Relaxed crystal structures

Ca2Pd2Pt2As3 (I-4m2), relaxed in r2SCAN:
{"group": "I-4m2", "cell": {"a": 4.208, "c": 20.05}, "sites": [["Ca", "4e", 0, 0, 0.1295], ["Pd", "4f", 0, 0.5, 0.4995], ["Pt", "4e", 0, 0, 0.3073], ["As", "2c", 0, 0.5, 0.25], ["As", "4e", 0, 0, 0.4266]]}

Ca2Pd3PtAs3 (Imm2), relaxed in r2SCAN:
{"group": "Imm2", "cell": {"a": 4.239, "b": 4.196, "c": 19.969}, "sites": [["Ca", "2a", 0, 0, 0.1283], ["Ca", "2a", 0, 0, 0.8712], ["Pd", "2b", 0, 0.5, 0.4999], ["Pd", "2b", 0, 0.5, 0.001], ["Pt", "2a", 0, 0, 0.3079], ["Pd", "2a", 0, 0, 0.6957], ["As", "2b", 0, 0.5, 0.251], ["As", "2a", 0, 0, 0.4278], ["As", "2a", 0, 0, 0.5751]]}

Ca2Pd3PtAs3 (Imm2), relaxed in r2SCAN:
{"group": "Imm2", "cell": {"a": 4.287, "b": 4.168, "c": 19.867}, "sites": [["Ca", "2a", 0, 0, 0.1278], ["Ca", "2a", 0, 0, 0.8737], ["Pt", "2b", 0, 0.5, 0.5014], ["Pd", "2b", 0, 0.5, 0.0016], ["Pd", "2a", 0, 0, 0.3065], ["Pd", "2a", 0, 0, 0.6966], ["As", "2b", 0, 0.5, 0.2495], ["As", "2a", 0, 0, 0.4271], ["As", "2a", 0, 0, 0.5758]]}

CaPd2As2 (P4/mmm), relaxed in r2SCAN:
{"group": "P4/mmm", "cell": {"a": 4.206, "c": 5.423}, "sites": [["Ca", "1a", 0, 0, 0], ["Pd", "2e", 0, 0.5, 0.5], ["As", "2h", 0.5, 0.5, 0.2333]]}
